Relaxed structures from a DFT study of a free-standing (100) film of 2 cation layers cut from cubic (Fm-3m) ZrO2; bare

They can include metastable forms, forms that only their symmetry keeps from distorting, and reference structures, such as a clean host or a free molecule. Many lattices were held, and may come from another functional. Learned potentials proposed many of the starting structures, and made any amorphous part.

A film (8 O and 4 Zr atoms), relaxed in r2SCAN+rVV10:
12
Lattice="5.0797 0 0 0 5.0797 0 0 0 18.5" pbc="T T F"
O 3.81 1.266 6.996
O 1.27 3.806 6.996
Zr 2.541 2.536 7.915
Zr 0.001 5.076 7.915
O 1.27 1.267 8.807
O 3.81 3.807 8.807
O 3.809 1.267 9.692
O 1.269 3.807 9.692
Zr 5.078 2.538 10.585
Zr 2.538 5.078 10.585
O 1.269 1.268 11.504
O 3.809 3.808 11.504

A film (8 O and 4 Zr atoms), relaxed in r2SCAN+rVV10 with its symmetry held:
12
Lattice="5.0797 0 0 0 5.0797 0 0 0 18.7" pbc="T T F"
O 3.81 1.27 6.988
O 1.27 3.81 6.988
Zr 0 0 8.073
Zr 2.54 2.54 8.073
O 1.27 1.27 9.35
O 3.81 1.27 9.35
O 1.27 3.81 9.35
O 3.81 3.81 9.35
Zr 2.54 0 10.627
Zr 0 2.54 10.627
O 3.81 1.27 11.712
O 1.27 3.81 11.712

A film (8 O and 4 Zr atoms), relaxed in r2SCAN+rVV10:
12
Lattice="5.0797 0 0 0 5.0797 0 0 0 18.9" pbc="T T F"
O 3.609 1.411 6.983
O 2.947 4.02 7.256
Zr 4.422 4.942 7.973
Zr 2.536 2.422 8.318
O 0.617 3.311 8.507
O 3.832 1.114 9.438
O 1.383 1.269 9.922
O 3.475 3.714 9.852
Zr 5.045 2.565 10.639
Zr 2.657 0.171 10.98
O 1.132 3.942 11.493
O 3.865 1.466 11.917
